Relaxed surfaces of CaBe2Sb2 (P-3m1)

Miller indices refer to the conventional cell with roughly a = 4.2 Å, c = 7.2 Å. A slab's termination, or an adsorbate's site, needn't be the most stable one. Unless it was free, the lattice is the bulk crystal's, which may come from another functional.

A (0001) slab (4 Be, 2 Ca and 4 Sb atoms), relaxed in r2SCAN+rVV10:
10
Lattice="4.175 0 0 -2.0875 3.6156 0 0 0 27.6671" pbc="T T F"
Be 0 2.41 7.907
Sb 2.087 1.205 7.995
Ca 0 0 10.189
Sb 0 2.41 12.215
Be 2.087 1.205 12.887
Be 0 2.41 14.78
Sb 2.087 1.205 15.452
Ca 0 0 17.478
Sb 0 2.41 19.672
Be 2.087 1.205 19.76

A (01-11) slab (10 Be, 5 Ca and 10 Sb atoms), relaxed in r2SCAN+rVV10:
25
Lattice="4.175 0 0 -2.0875 8.1168 0 0 0 29.888" pbc="T T F"
Be 2.087 4.522 8.199
Sb 0 5.729 8.253
Sb 2.087 2.199 8.53
Ca 2.087 8.003 8.547
Be 0 3.342 9.443
Be 0 6.228 10.773
Sb 2.087 7.367 11.568
Ca 2.087 1.606 11.682
Sb 0 3.931 11.883
Be 2.087 5.057 12.67
Be 2.087 7.855 14.022
Sb 2.087 0.892 14.764
Ca 0 3.221 14.944
Sb 2.087 5.551 15.124
Be 0 6.704 15.866
Be 2.087 1.385 17.218
Sb 0 2.511 18.005
Ca 2.087 4.836 18.206
Sb 0 7.192 18.32
Be 0 0.215 19.115
Be 0 3.101 20.445
Ca 0 6.556 21.341
Sb 2.087 4.244 21.358
Sb 0 0.713 21.635
Be 2.087 1.92 21.689
